Relaxed structures: Si0.96875Ge0.03125/Si0.375Ge0.625 on Si0.5Ge0.5(001)

Each layer is strained to the substrate's lattice, and an alloy is one quasirandom cell.

A superlattice of the two layers (Ge29Si67), relaxed in r2SCAN:
96
Lattice="7.8362 0 0 0 7.8362 0 0 0 32.7959" pbc="T T T"
Si 3.924 3.942 0.659
Si 7.828 3.919 0.673
Si 3.92 7.811 0.666
Si 7.832 7.834 0.681
Si 1.962 0.001 1.995
Si 1.962 3.916 1.993
Si 5.873 3.928 2.007
Si 5.873 7.826 2.008
Si 1.961 1.955 3.334
Si 5.874 1.959 3.338
Si 1.958 5.88 3.333
Si 5.877 5.876 3.355
Si 0.003 1.956 4.674
Si 3.914 1.956 4.679
Si 0.006 5.88 4.682
Si 3.911 5.88 4.682
Si 0.002 0.001 6.025
Si 3.916 0 6.027
Si 0.025 3.916 6.005
Si 3.893 3.917 6.007
Si 1.959 0.001 7.367
Si 5.877 0 7.368
Si 1.959 3.917 7.366
Ge 5.877 3.918 7.367
Si 5.877 1.935 8.729
Si 1.959 1.958 8.707
Si 1.959 5.878 8.707
Si 5.877 5.902 8.729
Si 0.005 1.955 10.054
Si 3.913 1.955 10.055
Si 0.005 5.881 10.055
Si 3.914 5.881 10.056
Si 0.006 0.001 11.396
Si 3.913 0.001 11.397
Si 0.002 3.918 11.391
Si 3.917 3.918 11.392
Si 1.959 0 12.738
Si 5.878 0.003 12.728
Si 1.959 3.919 12.738
Si 5.878 3.916 12.728
Si 1.956 1.956 14.076
Si 5.881 1.959 14.073
Si 1.958 5.881 14.081
Si 5.879 5.878 14.059
Si 0.002 1.955 15.418
Si 3.918 1.955 15.407
Si 3.929 5.882 15.403
Si 7.826 5.882 15.406
Si 3.943 0 16.748
Si 0 3.926 16.732
Si 3.921 3.92 16.723
Si 7.814 7.83 16.757
Si 5.876 0.018 18.112
Ge 5.876 3.899 18.109
Ge 1.963 3.951 18.107
Ge 1.963 7.805 18.12
Si 5.877 1.935 19.484
Ge 1.959 1.966 19.515
Si 1.985 5.871 19.538
Ge 5.852 5.903 19.518
Ge 3.953 1.96 20.899
Ge 7.801 1.96 20.908
Ge 0.025 5.875 20.918
Si 3.896 5.874 20.909
Ge 0.005 0.004 22.346
Ge 3.944 3.941 22.324
Ge 3.913 7.812 22.305
Ge 7.809 3.914 22.364
Si 5.863 3.925 23.747
Ge 5.863 7.827 23.747
Ge 1.973 0.028 23.772
Ge 1.972 3.891 23.771
Ge 5.846 1.986 25.149
Si 1.989 1.956 25.18
Ge 5.848 5.848 25.157
Ge 1.985 5.88 25.187
Ge 0.023 1.96 26.559
Si 3.897 1.96 26.557
Si 3.93 5.876 26.58
Ge 7.822 5.877 26.583
Si 3.944 0.005 27.906
Si 0.004 3.917 27.943
Si 3.914 3.914 27.894
Si 7.81 0.002 27.955
Si 5.865 0.026 29.292
Ge 1.972 3.95 29.302
Ge 5.865 3.889 29.293
Ge 1.971 7.805 29.293
Si 5.87 1.933 30.677
Ge 1.965 1.957 30.698
Si 1.991 5.88 30.72
Ge 5.844 5.903 30.689
Ge 3.95 1.954 32.101
Ge 7.803 1.954 32.091
Ge 0.019 5.881 32.088
Si 3.9 5.881 32.096
